Computed properties of NbNi6Cd (P4/mmm)

NbNi6Cd was built from TaNi6In (P4/mmm; itself a constructed crystal) by replacing In by Cd, then replacing Ta by Nb.

The geometry is from r2SCAN (500 eV cutoff) under symmetry constraints. Values from the hybrid HSE06 and PBEsol follow a separate relaxation.

Computing times, on virtual CPUs of a shared AMD EPYC server
Method | k-points | One run
r2SCAN | 11×11×5 | 48 s on 1 CPU
PBEsol | 11×11×5 | 35 s on 1 CPU
r2SCAN+rVV10 | 11×11×5 | 28 s on 1 CPU
HISS | 9×9×4 | 34 s on 6 CPUs
HSE06 | 9×9×4 | 34 s on 6 CPUs
One run is the wall time to compute the 8-atom cell from scratch, at fixed geometry with those k-points, plus any analysis of its bands, orbitals and charges, which differs between methods.

The properties listed below are for a state with no moment on Ni. HSE06 tends to make a metal's bands too wide and its moments too large, so a GGA is often nearer to measurement. The density of states is a broadened average over interpolated bands, and can be 20% or more from the value at the Fermi level itself.

The crystal is tetragonal (P4/mmm). Its primitive cell in JSON:
{"lattice_angstrom": [[3.6683, 0.0, 0.0], [0.0, 3.6683, 0.0], [0.0, 0.0, 7.2702]], "species": ["Ni", "Ni", "Ni", "Ni", "Ni", "Ni", "Cd", "Nb"], "fractional": [[0.5, 0.5, 0.0], [0.5, 0.5, 0.5], [0.0, 0.5, 0.2412], [0.0, 0.5, 0.7588], [0.5, 0.0, 0.2412], [0.5, 0.0, 0.7588], [0.0, 0.0, 0.5], [0.0, 0.0, 0.0]]}

At 0 K, r2SCAN finds no imaginary vibration at the zone centre.

Property | Method and value
Formation energy (eV/atom) | r2SCAN gives −0.105, HSE06 gives −0.067, PBEsol gives −0.159
Volume per atom (Å³) | r2SCAN gives 12.23, HSE06 gives 12.23, PBEsol gives 12.08
Bulk modulus (GPa) | HSE06 gives 185, PBEsol gives 201
Density of states at E_F (states/eV per atom) | r2SCAN gives 0.83, HSE06 gives 0.43, PBEsol gives 0.87
Shear modulus (GPa) | HSE06 gives 81, PBEsol gives 87

It has no band gap in r2SCAN, and the states at the Fermi level are mainly Ni d. It has none in HISS or HSE06 either.